Relaxed surfaces of LaS (Fm-3m)

Miller indices refer to the conventional cell with roughly a = 5.8 Å. A slab's termination, or an adsorbate's site, needn't be the most stable one. Unless it was free, the lattice is the bulk crystal's, which may come from another functional.

A (100) slab (3 La and 3 S atoms), relaxed in r2SCAN:
6
Lattice="4.1637 0 0 0 4.1637 0 0 0 21.5284" pbc="T T F"
S 2.082 2.082 7.692
La 0 0 7.992
S 0 0 10.764
La 2.082 2.082 10.764
La 0 0 13.536
S 2.082 2.082 13.836

A (100) slab with H added as an adsorbate (1 H, 12 La and 12 S atoms), relaxed in r2SCAN with the first 16 atoms held:
25
Lattice="8.3275 0 0 0 8.3275 0 0 0 21.5284" pbc="T T F"
S 2.082 2.082 6.442
S 6.246 2.082 6.442
S 2.082 6.246 6.442
S 6.246 6.246 6.442
La 0 0 6.742
La 4.164 0 6.742
La 0 4.164 6.742
La 4.164 4.164 6.742
S 0 0 9.514
S 4.164 0 9.514
La 2.082 2.082 9.514
La 6.246 2.082 9.514
S 0 4.164 9.514
S 4.164 4.164 9.514
La 2.082 6.246 9.514
La 6.246 6.246 9.514
La 4.164 4.216 12.273
La 4.164 8.275 12.273
La 0 0.189 12.445
S 2.256 2.082 12.411
S 6.072 2.082 12.411
La 0 3.974 12.445
S 2.023 6.246 12.585
S 6.304 6.246 12.585
H 0 2.082 13.883

A (100) slab with H added as an adsorbate (1 H, 12 La and 12 S atoms), relaxed in r2SCAN with the first 16 atoms held:
25
Lattice="8.3275 0 0 0 8.3275 0 0 0 21.5284" pbc="T T F"
S 2.082 2.082 6.442
S 6.246 2.082 6.442
S 2.082 6.246 6.442
S 6.246 6.246 6.442
La 0 0 6.742
La 4.164 0 6.742
La 0 4.164 6.742
La 4.164 4.164 6.742
S 0 0 9.514
S 4.164 0 9.514
La 2.082 2.082 9.514
La 6.246 2.082 9.514
S 0 4.164 9.514
S 4.164 4.164 9.514
La 2.082 6.246 9.514
La 6.246 6.246 9.514
La 4.164 0 12.314
La 0 4.164 12.314
La 4.163 4.164 12.289
S 2.1 2.099 12.519
S 6.228 2.1 12.518
S 2.1 6.228 12.519
S 6.228 6.227 12.518
La 8.327 0 12.582
H 8.312 0 14.734

A (100) slab with S added as an adsorbate (12 La and 13 S atoms), relaxed in r2SCAN with the first 16 atoms held:
25
Lattice="8.3275 0 0 0 8.3275 0 0 0 21.5284" pbc="T T F"
S 2.082 2.082 6.442
S 6.246 2.082 6.442
S 2.082 6.246 6.442
S 6.246 6.246 6.442
La 0 0 6.742
La 4.164 0 6.742
La 0 4.164 6.742
La 4.164 4.164 6.742
S 0 0 9.514
S 4.164 0 9.514
La 2.082 2.082 9.514
La 6.246 2.082 9.514
S 0 4.164 9.514
S 4.164 4.164 9.514
La 2.082 6.246 9.514
La 6.246 6.246 9.514
S 6.247 2.257 12.332
La 0.049 4.164 12.294
La 4.115 4.164 12.293
S 6.247 6.071 12.332
S 2.082 2.034 12.583
S 2.082 6.294 12.583
La 4.348 0 12.704
La 8.135 0 12.716
S 6.239 0 14.66

A (100) slab (12 La and 12 S atoms), relaxed in r2SCAN with the first 16 atoms held:
24
Lattice="8.3275 0 0 0 8.3275 0 0 0 21.5284" pbc="T T F"
S 2.082 2.082 6.442
S 6.246 2.082 6.442
S 2.082 6.246 6.442
S 6.246 6.246 6.442
La 0 0 6.742
La 4.164 0 6.742
La 0 4.164 6.742
La 4.164 4.164 6.742
S 0 0 9.514
S 4.164 0 9.514
La 2.082 2.082 9.514
La 6.246 2.082 9.514
S 0 4.164 9.514
S 4.164 4.164 9.514
La 2.082 6.246 9.514
La 6.246 6.246 9.514
La 4.164 0 12.281
La 8.326 0 12.281
La 0 4.164 12.279
La 4.162 4.164 12.279
S 2.081 2.081 12.577
S 6.245 2.082 12.578
S 2.081 6.246 12.577
S 6.245 6.245 12.578
